Relaxed structures: InAs/In0.25Al0.75As0.25Sb0.75 on InAs(001)

Each layer is strained to the substrate's lattice, and an alloy is one quasirandom cell.

A superlattice of the two layers (Al17As32In31Sb16), relaxed in r2SCAN:
96
Lattice="8.6069 0 0 0 8.6069 0 0 0 36.7682" pbc="T T T"
In 4.348 4.316 0.648
In 4.295 8.584 0.605
In 8.571 4.327 0.834
In 0.025 8.576 0.78
As 2.203 4.301 2.223
As 2.207 8.601 2.24
As 6.417 8.583 2.219
As 6.406 4.319 2.302
In 6.431 2.127 3.768
In 2.183 2.154 3.766
In 2.184 6.446 3.77
In 6.429 6.473 3.807
As 0.005 2.148 5.272
As 4.306 2.147 5.329
As 0.012 6.455 5.285
As 4.296 6.455 5.345
In 0.006 0.001 6.818
In 0.003 4.299 6.821
In 4.301 0.002 6.856
In 4.305 4.297 6.858
As 2.144 0.001 8.365
As 6.466 0 8.361
As 2.145 4.301 8.377
As 6.466 4.302 8.373
In 2.15 2.142 9.9
In 6.458 2.146 9.898
In 2.15 6.465 9.901
In 6.458 6.46 9.899
As 0.001 2.135 11.426
As 4.303 2.136 11.428
As 0 6.474 11.43
As 4.304 6.473 11.433
In 0.016 4.302 12.92
In 4.285 4.302 12.935
In 4.314 0.004 12.996
In 8.595 0.004 12.986
As 6.463 4.295 14.412
As 2.143 0.005 14.515
As 2.141 4.304 14.472
As 6.462 0.015 14.556
In 2.134 2.168 16.028
In 6.471 2.226 16.032
In 2.134 6.445 16.021
In 6.47 6.39 15.988
As 4.298 2.271 17.539
As 4.317 6.354 17.507
As 0.003 2.263 17.608
As 8.589 6.36 17.572
In 4.39 -0.001 18.91
Al 4.228 4.327 18.925
Al 0.08 4.329 19.003
In 8.495 8.603 19.018
As 2.195 4.406 20.379
Sb 6.416 4.296 20.46
As 6.39 0.008 20.625
Sb 2.186 8.524 20.553
Al 6.337 2.086 21.99
In 2.248 2.287 21.99
Al 2.271 6.322 21.983
Al 6.337 6.519 21.956
As 4.324 6.434 23.431
Sb 8.591 6.438 23.401
As 4.4 2.156 23.536
Sb 8.514 2.154 23.517
Al 4.356 4.319 24.829
Al 4.327 8.577 24.834
Al 8.565 4.332 24.995
Al 8.594 8.566 24.996
Sb 2.194 4.376 26.399
Sb 2.196 8.521 26.432
Sb 6.416 4.314 26.505
Sb 6.421 8.598 26.541
In 2.16 2.15 28.083
Al 6.442 2.192 28.09
Al 2.169 6.442 28.065
Al 6.442 6.42 28.084
Sb 4.307 6.37 29.626
Sb 8.605 6.378 29.628
Sb 4.384 2.247 29.733
Sb 8.523 2.24 29.742
Al 4.229 4.346 31.322
In 4.414 8.578 31.306
Al 0.077 4.35 31.355
In 8.467 8.576 31.365
As 2.182 4.408 32.741
Sb 6.427 4.323 32.846
Sb 2.168 8.519 32.905
As 6.403 8.59 33.031
Al 2.262 6.321 34.349
Al 6.345 2.087 34.359
In 2.238 2.282 34.353
Al 6.344 6.516 34.391
Sb 0.012 6.424 35.793
As 4.293 6.424 35.789
As 4.396 2.168 35.865
Sb 8.512 2.172 35.878
